Relaxed structures: amorphous In48Ga28Zn24 oxide

A learned potential made each cell by melting and quenching, and DFT then relaxed it at 0 K.

A cell of the glass, with its volume free (Ga12In20O58Zn10), relaxed in r2SCAN+rVV10:
100
Lattice="10.7672 0 0 0 10.7672 0 0 0 10.7672" pbc="T T T"
In 0.106 8.37 0.057
O 9.492 1.856 0.256
O 5.674 8.25 0.276
In 8.667 10.725 0.345
O 1.87 1.35 0.463
Zn 10.085 5.274 0.543
O 8.073 6.134 0.587
O 4.174 10.488 0.633
In 2.249 3.351 0.908
In 5.057 1.741 1.019
Ga 7.266 4.375 1.17
O 2.284 8.239 1.221
O 5.403 5.137 1.281
O 10.628 10.03 1.43
O 10.611 6.914 1.546
In 2.075 10.346 1.539
O 9.038 4.198 1.844
Ga 9.791 2.522 1.969
O 6.726 2.683 2.023
In 5.611 9.377 2.055
Zn 8.827 6.848 2.238
O 7.666 10.154 2.184
O 2.47 5.108 2.317
O 3.793 2.81 2.508
O 0.751 2.903 2.512
Zn 1.598 6.976 2.543
Ga 4.318 4.631 2.707
O 5.331 0.54 2.834
Zn 9.503 10.05 3.015
Ga 7.135 1.153 3.052
O 9.105 1.327 3.24
Ga 1.173 4.344 3.542
O 2.494 10.665 3.529
O 7.697 6.56 3.639
O 5.056 8.108 3.557
O 10.752 5.652 4.016
In 3.985 1.34 4.272
O 5.038 5.231 4.27
O 2.391 7.242 4.273
O 10.365 9.341 4.503
Ga 6.23 7.07 4.752
O 6.877 1.135 4.891
Ga 3.697 8.481 4.875
O 8.237 3.648 4.994
In 8.9 5.556 5.011
O 2.014 4.111 5.13
In 1.137 10.585 5.13
Zn 6.334 3.822 5.302
In 8.771 1.761 5.403
O 4.673 2.889 5.536
Zn 0.991 6.72 5.465
O 7.27 8.549 5.481
O 4.604 10.152 5.486
O 10.73 1.468 5.935
In 3.589 5.279 5.89
O 2.583 1.268 5.977
O 4.65 7.197 5.995
O 6.961 5.753 6.073
In 9.211 8.788 6.175
O 2.325 9.131 6.163
O 10.002 6.86 6.319
In 6.519 10.299 6.332
O 8.57 0.001 6.698
In 1.406 2.891 6.73
Zn 3.429 10.53 6.972
O 2.157 6.402 7.172
O 0.002 9.611 7.415
In 4.513 2.413 7.585
O 6.391 3.51 7.582
Ga 10.144 0.595 7.653
O 3.122 3.979 7.707
Zn 5.057 7.61 7.789
O 5.953 0.865 7.891
O 0.37 4.331 7.916
Ga 6.914 5.242 7.863
In 1.658 8.371 8.045
Zn 10.106 5.985 8.083
O 9.118 2.073 8.273
O 6.454 8.871 8.342
O 0.861 1.561 8.458
O 3.57 0.667 8.647
O 8.33 6.092 8.612
Ga 1.879 5.26 8.778
O 3.694 8.542 8.834
O 5.617 6.058 8.97
In 7.251 2.162 9.053
O 0.654 6.906 9.294
Zn 10.463 2.908 9.469
In 5.23 10.174 9.506
Ga 1.978 0.631 9.57
O 1.404 9.673 9.783
In 7.356 7.495 9.885
O 3.211 5.609 10.126
O 6.75 3.835 10.204
Ga 4.954 4.69 10.217
O 8.91 8.905 10.192
O 4.07 3.02 10.397
O 6.687 0.693 10.524
O 0.739 4.238 10.479
In 3.715 7.547 10.69

A cell of the glass, with its volume free (Ga12In20O58Zn10), relaxed in r2SCAN+rVV10:
100
Lattice="10.7335 0 0 0 10.7335 0 0 0 10.7335" pbc="T T T"
O 2.005 6.776 0.106
Ga 4.457 9.698 0.175
O 4.516 7.863 0.28
O 4.081 4.975 0.433
O 6.945 5.041 0.389
In 6.922 1.06 0.51
In 9.993 2.142 0.559
In 1.44 8.769 0.732
O 0.76 4.097 0.976
O 2.6 1.86 1.25
Zn 2.785 3.799 1.246
O 5.06 0.052 1.525
O 5.704 2.871 1.494
Zn 6.966 8.678 1.535
O 0.02 0.349 1.646
O 10.398 8.034 1.669
O 8.343 2.385 1.794
In 4.51 6.512 1.92
O 7.643 10.52 2.015
Zn 4.355 1.817 2.235
In 7.346 4.187 2.318
O 2.377 9.415 2.549
In 9.444 9.744 2.603
O 5.531 8.212 2.676
In 1.547 0.836 2.962
O 8.136 7.915 2.978
In 0.714 4.458 3.101
O 2.842 4.066 3.186
O 9.191 5.107 3.165
O 5.871 5.429 3.276
Ga 9.679 6.998 3.444
Zn 7.738 1.336 3.464
In 4.643 9.902 3.525
O 0.343 2.528 3.701
O 3.467 6.804 3.709
O 3.463 0.948 3.752
O 0.611 6.304 3.996
In 1.819 8.024 4.037
O 10.515 8.744 4.221
In 6.586 7.213 4.316
O 6.006 0.856 4.382
O 7.658 3.141 4.452
O 8.682 0.019 4.719
In 4.04 5 4.659
O 1.011 0.305 5.136
O 5.687 8.921 5.21
Zn 4.314 1.581 5.343
In 8.84 4.692 5.318
O 8.489 6.759 5.307
O 2.849 9.107 5.512
Ga 10.213 10.075 5.482
In 0.512 2.319 5.752
O 4.836 3.358 5.885
Ga 6.635 2.933 5.99
O 5.37 6.287 5.96
In 6.88 10.479 5.988
O 10.636 4.303 6.289
O 2.715 5.001 6.328
Ga 2.528 0.05 6.48
O 2.436 2.029 6.523
In 4.286 8.093 6.62
O 4.428 0.175 6.835
O 7.401 4.349 6.904
Ga 1.147 5.537 7.056
O 6.902 1.513 7.152
O 0.199 7.06 7.213
In 8.909 7.619 7.181
O 10.044 9.425 7.158
O 10.008 1.753 7.365
O 7.452 9.149 7.482
Ga 6.215 5.732 7.574
In 3.421 3.542 7.688
O 2.673 7.412 7.967
O 1.628 10.254 7.959
Ga 1.127 8.46 8.109
O 7.697 6.492 8.422
O 5.305 7.532 8.37
Zn 5.217 1.057 8.465
Zn 0.058 3.179 8.531
Zn 8.095 2.205 8.605
O 1.45 4.596 8.747
O 4.934 4.808 8.679
In 10.339 0.109 8.751
Ga 6.634 8.654 9.056
O 3.677 2.144 9.232
O 9.238 3.466 9.643
In 3.756 6.542 9.56
O 5.729 10.248 9.647
O 6.343 2.381 9.663
O 0.162 8.941 9.707
O 0.719 1.67 9.79
Zn 8.341 5.198 9.803
O 8.738 0.784 9.976
O 9.959 6.185 9.995
Ga 2.441 1.215 10.229
Ga 0.793 5.445 10.401
Ga 5.582 3.893 10.518
O 7.651 8.402 10.548
O 2.738 10.131 10.458
Zn 9.454 7.878 10.648

A cell of the glass, with its volume free (Ga12In20O58Zn10), relaxed in r2SCAN+rVV10:
100
Lattice="10.8128 0 0 0 10.8128 0 0 0 10.8128" pbc="T T T"
In 6.055 0.674 0.106
In 4.666 5.991 0.111
O 0.082 7.052 0.146
O 3.497 4.209 0.195
Ga 2.889 0.639 0.396
O 1.667 9.96 0.435
In 7.264 8.328 0.467
O 7.837 1.767 0.891
O 1.704 1.903 1.178
In 1.927 6.603 1.202
In 10.684 9.006 1.236
O 8.53 4.573 1.269
Zn 9.794 5.912 1.271
O 9.931 0.153 1.54
O 0.807 4.832 1.478
O 4.529 1.275 1.561
O 6.805 10.157 1.674
O 8.976 7.826 1.761
In 4.142 3.294 1.94
O 3.878 6.36 2.065
O 6.51 7.546 2.321
Ga 8.298 0.275 2.364
Zn 0.473 1.263 2.46
O 5.941 4.067 2.61
O 1.204 7.994 2.592
In 8.006 3.256 2.791
O 4.064 9.268 2.854
Ga 4.836 7.578 3.086
In 5.411 0.141 3.182
O 10.127 2.715 3.217
Zn 1.017 3.964 3.167
Ga 7.988 8.161 3.338
O 2.772 3.214 3.355
Ga 2.285 9.21 3.444
O 7.35 1.33 3.581
O 1.178 10.679 3.621
O 8.767 9.809 3.744
Ga 5.973 4.975 4.228
O 7.715 4.402 4.632
O 5.376 6.721 4.68
O 4.563 1.075 4.838
O 8.141 7.301 4.943
O 6.25 9.546 4.86
Zn 10.274 2.729 5.112
O 1.136 3.908 5.183
O 2.86 8.831 5.18
In 2.978 2.785 5.325
In 7.971 0.067 5.425
O 4.819 4.199 5.443
Ga 0.697 10.744 5.425
O 9.959 0.872 5.815
Zn 5.598 2.45 5.95
In 4.442 9.972 5.924
O 2.052 1.004 6.039
Ga 6.656 7.846 6.031
Zn 9.592 8.007 6.067
O 0.356 9.053 6.083
O 7.269 1.773 6.417
In 8.396 4.909 6.552
Zn 4.469 5.948 6.578
Zn 0.752 5.049 6.654
O 2.409 6.36 6.718
Ga 1.904 8.181 6.697
O 9.901 3.497 6.827
O 10.008 6.259 6.841
O 8.099 9.141 6.937
O 5.078 8.138 7.021
O 6.763 6.144 7.111
O 3.959 2.61 7.249
O 5.018 0.066 7.72
In 10.096 1.765 7.905
O 2.806 9.418 7.933
In 2.92 0.88 7.97
Zn 6.687 1.029 8.085
O 0.963 7.629 8.4
O 0.86 0.587 8.496
O 4.117 5.395 8.471
O 8.54 0.627 8.67
Ga 2.412 6.195 8.705
O 8.529 4.931 8.843
Ga 8.436 9.483 8.774
In 4.8 9.057 8.944
O 1.068 4.874 8.951
Ga 7.003 6.191 8.986
In 10.165 6.368 9.043
In 4.485 3.451 9.146
In 1.091 9.493 9.303
O 8.348 7.541 9.403
O 6.216 2.277 9.524
O 2.941 1.994 9.748
O 6.853 9.817 9.761
O 10.092 2.632 9.959
O 5.797 7.448 9.987
O 9.879 9.638 10.018
O 6.235 4.845 10.112
In 7.982 3.505 10.347
O 2.962 7.1 10.257
O 4.263 10.433 10.408
Zn 9.524 0.831 10.546
In 1.269 3.377 10.554

A cell of the glass, with its volume free (Ga11In21O58Zn10), relaxed in r2SCAN+rVV10:
100
Lattice="10.9398 0 0 0 10.9398 0 0 0 10.9398" pbc="T T T"
In 3.023 1.83 0.033
O 7.332 3.151 0.001
O 0.016 0.311 0.142
O 3.129 10.588 0.21
In 6.391 1.191 0.395
O 2.39 6.745 0.409
Ga 6.151 8.954 0.658
O 9.86 2.947 0.898
O 5.811 7.2 0.872
O 4.747 2.783 0.964
Ga 4.15 6.511 1.025
In 0.426 6.813 0.984
O 7.931 8.831 1.099
In 9.783 9.727 1.055
Zn 0.793 3.391 1.309
O 8.682 5.353 1.341
O 5.511 10.518 1.494
O 1.771 1.824 1.745
Ga 3.59 10.285 2.023
In 8.068 3.46 2.112
O 10.187 7.966 2.191
O 7.228 1.61 2.301
O 0.727 5.077 2.271
In 8.146 7.086 2.263
Zn 4.8 3.802 2.573
O 9.966 0.083 2.687
O 4.183 5.703 2.697
Ga 0.798 0.595 2.751
O 4.115 8.66 2.769
O 1.812 9.988 2.75
O 6.557 4.302 3.55
O 3.92 0.563 3.575
Ga 10.388 4.844 3.632
In 5.906 1.087 3.728
O 9.381 3.299 3.794
O 3.355 3.413 3.763
O 6.891 7.507 3.795
Zn 5.725 9.019 3.853
In 2.496 5.294 3.999
O 9.349 6.26 4.018
Zn 10.802 7.745 4.009
Zn 8.827 10.48 4.084
O 1.619 7.168 4.277
O 1.067 1.46 4.41
In 2.73 8.88 4.423
Ga 2.87 1.858 4.505
In 5.689 6.057 4.529
O 6.947 10.408 4.465
O 0.709 4.573 4.967
O 9.545 8.815 4.998
Zn 7.607 3.645 5.087
O 4.564 8.515 5.435
O 6.424 2.062 5.503
In 10.543 2.469 5.524
O 3.989 5.577 5.551
Zn 8.724 7.12 5.689
O 9.492 0.628 5.789
O 1.557 9.835 5.95
O 3.379 1.749 6.278
O 7.186 6.122 6.256
Zn 7.581 0.505 6.355
O 8.961 3.647 6.43
In 10.482 9.81 6.513
In 0.512 5.258 6.961
O 10.294 6.918 7.108
O 7.501 9.629 7.142
In 2.668 0.045 7.233
O 0.705 3.227 7.155
In 5.564 8.881 7.165
In 5.235 1.94 7.332
In 4.153 5.62 7.581
O 4.789 10.778 7.59
O 7.246 1.618 8.046
Ga 8.317 3.084 8.033
O 5.09 3.849 8.125
Ga 7.282 6.393 8.113
O 2.196 5.685 8.216
O 5.51 7.056 8.208
O 10.261 9.814 8.522
O 2.906 9.426 8.746
Zn 0.863 2.612 8.887
O 7.784 4.745 8.872
O 1.911 1.013 9.016
Zn 10.263 7.494 9
O 8.288 7.571 9.131
In 8.1 9.701 9.106
O 9.762 2.699 9.216
Ga 4.337 10.43 9.538
O 4.821 1.368 9.761
O 5.97 9.564 9.832
In 1.229 10.038 9.866
Ga 2.221 5.346 10.043
In 5.576 3.869 10.146
O 0.013 5.725 10.093
O 1.782 3.542 10.434
In 9.221 4.559 10.434
O 4.154 5.311 10.406
O 8.242 0.269 10.616
O 0.047 8.464 10.62
Ga 9.624 1.512 10.672

A cell of the glass, with its volume free (Ga12In20O58Zn10), relaxed in r2SCAN+rVV10:
100
Lattice="10.839 0 0 0 10.839 0 0 0 10.839" pbc="T T T"
In 4.174 4.13 0.346
In 3.354 10.455 0.537
O 7.409 1.465 0.568
O 2.998 2.366 0.563
O 8.52 6.228 0.939
In 8.861 8.369 0.992
O 2.087 5.513 1.066
O 6.696 8.338 1.072
O 3.834 8.474 1.223
O 10.818 0.615 1.333
In 1.037 2.451 1.32
O 0.036 8.031 1.267
O 5.903 3.508 1.419
Ga 8.972 0.708 1.529
In 10.673 5.817 1.512
O 5.037 5.953 1.47
O 10.389 3.686 1.942
O 4.971 0.479 2.028
Zn 6.965 6.542 2.108
Ga 6.28 1.841 2.162
In 3.16 6.825 2.407
O 2.394 10.605 2.426
In 5.441 9.264 2.501
O 9.198 9.945 2.571
In 0.575 9.568 2.699
O 7.93 1.504 2.938
Ga 5.387 4.469 2.944
In 3.44 1.404 3.271
O 1.971 2.876 3.361
O 8.247 7.658 3.405
O 10.525 5.855 3.611
O 1.763 7.887 3.564
O 5.252 2.677 3.719
O 3.909 5.295 3.821
O 6.629 5.526 3.822
O 4.487 8.03 3.935
In 10.701 3.762 4.046
Ga 8.288 9.344 4.066
O 6.555 9.99 4.117
O 10.207 1.796 4.51
Ga 8.429 1.364 4.668
Zn 2.866 4.012 4.772
In 8.613 6.18 4.816
In 2.841 9.245 4.941
O 0.741 10.01 4.934
Zn 0.888 6.673 4.976
O 3.458 0.48 5.114
O 8.915 4.18 5.149
In 5.222 6.46 5.193
O 8.835 10.434 5.473
Zn 5.814 2.981 5.616
O 1.262 4.712 5.604
Zn 6.06 9.228 5.782
O 7.252 1.77 6.002
O 6.999 7.317 6.04
O 10.035 7.131 6.11
In 0.089 0.774 6.169
O 3.988 3.292 6.222
O 1.828 7.969 6.306
Zn 0.035 8.823 6.511
O 4.322 9.096 6.492
Ga 3.319 1.608 6.555
O 1.529 2.075 6.832
O 6.538 4.445 6.797
O 4.03 6.133 6.844
In 8.408 3.495 7.03
Ga 1.221 3.887 7.266
In 8.212 0.166 7.493
O 9.532 1.793 7.488
Ga 2.891 7.37 7.682
O 10.318 4.37 7.794
O 6.828 9.389 7.763
Ga 7.306 7.557 7.879
O 10.36 10.158 7.852
Zn 10.423 6.431 7.953
O 3.849 1.076 8.19
In 4.985 4.84 8.153
In 4.652 10.038 8.324
O 1.428 6.533 8.5
O 6.942 1.049 8.835
O 8.836 7.109 8.783
O 2.167 3.829 8.864
O 3.664 8.323 9.036
O 6.281 6.54 9.121
Zn 2.498 1.925 9.411
Ga 10.136 3.656 9.546
O 8.249 3.824 9.459
O 5.357 3.397 9.594
O 3.789 5.682 9.816
O 1.978 0.025 9.925
In 10.768 0.044 9.852
Ga 6.938 2.543 9.896
Ga 1.848 5.461 9.943
Zn 8.005 5.768 9.981
O 0.173 2.165 10.06
O 10.808 5.178 10.331
O 5.174 10.061 10.336
Zn 6.979 10.579 10.339
In 4.923 7.48 10.517
O 8.886 10.194 10.68

A cell of the glass, with its volume free (Ga12In20O58Zn10), relaxed in r2SCAN+rVV10:
100
Lattice="10.8241 0 0 0 10.8241 0 0 0 10.8241" pbc="T T T"
O 1.738 3.237 0.083
Ga 9.591 5.211 0.363
O 2.905 8.234 0.648
In 9.203 1.763 0.694
O 7.134 1.392 0.757
O 3.042 5.441 0.824
Ga 3.481 1.267 0.938
In 6.436 10.11 0.926
In 1.299 9.868 1.151
Ga 1.477 4.427 1.449
O 5.871 6.359 1.365
O 8.205 9.121 1.444
O 9.571 3.693 1.457
O 0.438 5.959 1.457
O 10.34 0.308 1.591
Ga 5.292 4.569 1.661
O 8.75 6.217 1.841
O 4.94 0.428 1.887
O 4.169 2.958 1.908
O 2.318 0.58 2.233
In 3.919 7.19 2.185
O 6.851 3.767 2.293
O 5.525 8.705 2.335
In 6.289 1.808 2.749
Ga 8.415 4.591 2.781
In 7.192 7.49 2.762
Zn 10.42 6.982 2.916
O 0.352 8.802 2.889
O 1.671 3.81 3.116
In 9.365 10.138 3.194
Zn 4.257 10 3.27
O 4.436 5.211 3.361
Ga 3.479 3.583 3.547
O 3.015 8.54 3.508
O 8.083 1.049 3.562
Zn 1.599 1.356 3.762
O 7.375 5.765 4.143
O 8.202 8.658 4.096
O 9.406 4.087 4.265
O 5.402 2.664 4.452
Ga 1.433 9.107 4.453
Zn 0.498 3.919 4.677
O 0.054 1.983 4.756
O 2.898 2.49 4.929
O 10.131 6.61 4.855
O 4.926 10.631 4.975
In 8.742 2.182 5.143
In 5.86 4.68 5.083
O 2.085 10.725 5.144
O 10.371 9.911 5.204
Ga 4.416 1.441 5.53
Ga 8.711 5.324 5.632
O 1.54 4.964 5.926
O 1.849 8.008 5.926
In 9.027 8.484 5.991
Zn 3.977 9.297 6.045
O 7.541 3.73 6.111
Ga 0.702 6.565 6.119
O 4.785 7.577 6.236
In 0.468 0.704 6.343
O 4.5 4.758 6.547
O 7.952 6.688 6.79
In 2.834 3.546 6.907
O 9.239 1.374 7.047
O 7.484 9.382 7.117
O 9.766 4.673 7.174
O 4.134 1.847 7.275
Zn 6.369 7.824 7.251
O 10.567 7.62 7.41
In 3.812 6.375 7.645
O 1.389 2.314 7.833
Zn 1.439 8.812 7.755
O 3.464 9.827 7.858
In 8.497 3.215 8.106
O 0.822 10.567 8.172
In 9.321 6.315 8.46
In 7.175 10.806 8.48
In 2.837 0.868 8.633
O 6.933 1.989 8.654
O 2.843 4.711 8.728
O 2.438 7.496 8.813
Zn 10.166 0.656 8.885
O 5.313 7.204 8.978
Zn 0.691 3.565 9.226
O 9.885 2.427 9.632
In 3.942 8.91 9.693
O 8.202 4.834 9.794
O 0.025 5.451 9.774
O 5.744 9.998 9.84
O 8.795 10.527 9.844
O 8.283 7.49 9.878
O 4.028 2.116 10.142
Zn 5.994 2.427 10.22
In 6.583 6.15 10.21
Ga 3.467 3.982 10.304
O 2.718 10.729 10.533
O 5.383 4.313 10.563
In 1.493 6.863 10.564
O 0.157 8.569 10.725
Ga 9.178 8.9 10.674
